Relaxed surfaces of SiTeSc2 (R-3m)

Miller indices refer to the conventional cell with roughly a = 4.0 Å, c = 19.3 Å. A slab's termination, or an adsorbate's site, needn't be the most stable one. Unless it was free, the lattice is the bulk crystal's, which may come from another functional.

A (10-14) slab (6 Sc, 3 Si and 3 Te atoms), relaxed in RPBE:
12
Lattice="4.027 0 0 0 8.2251 0 0 0 20.9217" pbc="T T F"
Te 2.014 2.126 7.38
Sc 0 4.422 7.624
Si 2.014 6.232 7.576
Sc 0 8.095 7.795
Sc 2.014 6.38 10.385
Si 0 0 10.461
Sc 2.014 1.845 10.537
Te 0 4.113 10.461
Sc 0 0.13 13.127
Si 2.014 1.993 13.345
Sc 0 3.803 13.298
Te 2.014 6.099 13.541

A (10-14) slab with H added as an adsorbate (1 H, 12 Sc, 6 Si and 6 Te atoms), relaxed in RPBE with the first 14 atoms held:
25
Lattice="8.054 0 0 0 8.2251 0 0 0 20.9217" pbc="T T F"
Te 2.014 2.126 6.13
Te 6.041 2.126 6.13
Si 2.014 6.232 6.326
Si 6.041 6.232 6.326
Sc 0 4.422 6.374
Sc 4.027 4.422 6.374
Sc 0 8.095 6.545
Sc 4.027 8.095 6.545
Sc 2.014 6.38 9.135
Sc 6.041 6.38 9.135
Si 0 0 9.211
Si 4.027 0 9.211
Te 0 4.113 9.211
Te 4.027 4.113 9.211
Sc 2.013 1.815 9.209
Sc 6.04 1.849 9.265
Sc 0.022 0.193 11.842
Sc 3.997 0.193 11.843
Sc 4.146 3.892 12.034
Sc 7.927 3.892 12.036
Si 6.036 2.016 12.125
Si 2.009 2.166 12.082
Te 2.008 6.089 12.265
Te 6.036 6.208 12.329
H 2.007 0.822 12.911

A (10-14) slab with H added as an adsorbate (1 H, 12 Sc, 6 Si and 6 Te atoms), relaxed in RPBE with the first 14 atoms held:
25
Lattice="8.054 0 0 0 8.2251 0 0 0 20.9217" pbc="T T F"
Te 2.014 2.126 6.13
Te 6.041 2.126 6.13
Si 2.014 6.232 6.326
Si 6.041 6.232 6.326
Sc 0 4.422 6.374
Sc 4.027 4.422 6.374
Sc 0 8.095 6.545
Sc 4.027 8.095 6.545
Sc 2.014 6.38 9.135
Sc 6.041 6.38 9.135
Si 0 0 9.211
Si 4.027 0 9.211
Te 0 4.113 9.211
Te 4.027 4.113 9.211
Sc 2.01 1.841 9.272
Sc 6.044 1.841 9.272
Sc 0 0.094 11.841
Sc 4.027 0.097 11.877
Sc 0 3.835 12.011
Sc 4.027 3.831 12.05
Si 2.016 1.985 12.119
Si 6.038 1.985 12.119
Te 2.016 6.094 12.316
Te 6.038 6.094 12.316
H 0 1.948 12.711

A (10-14) slab with S added as an adsorbate (1 S, 12 Sc, 6 Si and 6 Te atoms), relaxed in RPBE with the first 14 atoms held:
25
Lattice="8.054 0 0 0 8.2251 0 0 0 20.9217" pbc="T T F"
Te 2.014 2.126 6.13
Te 6.041 2.126 6.13
Si 2.014 6.232 6.326
Si 6.041 6.232 6.326
Sc 0 4.422 6.374
Sc 4.027 4.422 6.374
Sc 0 8.095 6.545
Sc 4.027 8.095 6.545
Sc 2.014 6.38 9.135
Sc 6.041 6.38 9.135
Si 0 0 9.211
Si 4.027 0 9.211
Te 0 4.113 9.211
Te 4.027 4.113 9.211
Sc 2.013 1.884 9.238
Sc 6.041 1.856 9.285
Sc 4.165 0.028 11.853
Sc 7.917 0.028 11.854
Si 2.014 1.755 11.986
Si 6.041 1.971 12.096
Sc 0.106 3.738 12.147
Sc 3.922 3.737 12.147
Te 2.014 6.198 12.144
Te 6.041 5.962 12.323
S 2.014 3.05 13.776

A (10-14) slab with S added as an adsorbate (1 S, 12 Sc, 6 Si and 6 Te atoms), relaxed in RPBE with the first 14 atoms held:
25
Lattice="8.054 0 0 0 8.2251 0 0 0 20.9217" pbc="T T F"
Te 2.014 2.126 6.13
Te 6.041 2.126 6.13
Si 2.014 6.232 6.326
Si 6.041 6.232 6.326
Sc 0 4.422 6.374
Sc 4.027 4.422 6.374
Sc 0 8.095 6.545
Sc 4.027 8.095 6.545
Sc 2.014 6.38 9.135
Sc 6.041 6.38 9.135
Si 0 0 9.211
Si 4.027 0 9.211
Te 0 4.113 9.211
Te 4.027 4.113 9.211
Sc 1.994 1.836 9.296
Sc 6.06 1.836 9.296
Sc 0 0.029 11.834
Sc 4.027 0.084 11.876
Sc 4.027 3.847 12.049
Sc 0 3.931 12.018
Si 2.041 1.984 12.139
Si 6.013 1.984 12.139
Te 2.039 6.094 12.336
Te 6.015 6.094 12.336
S 0 1.926 13.513
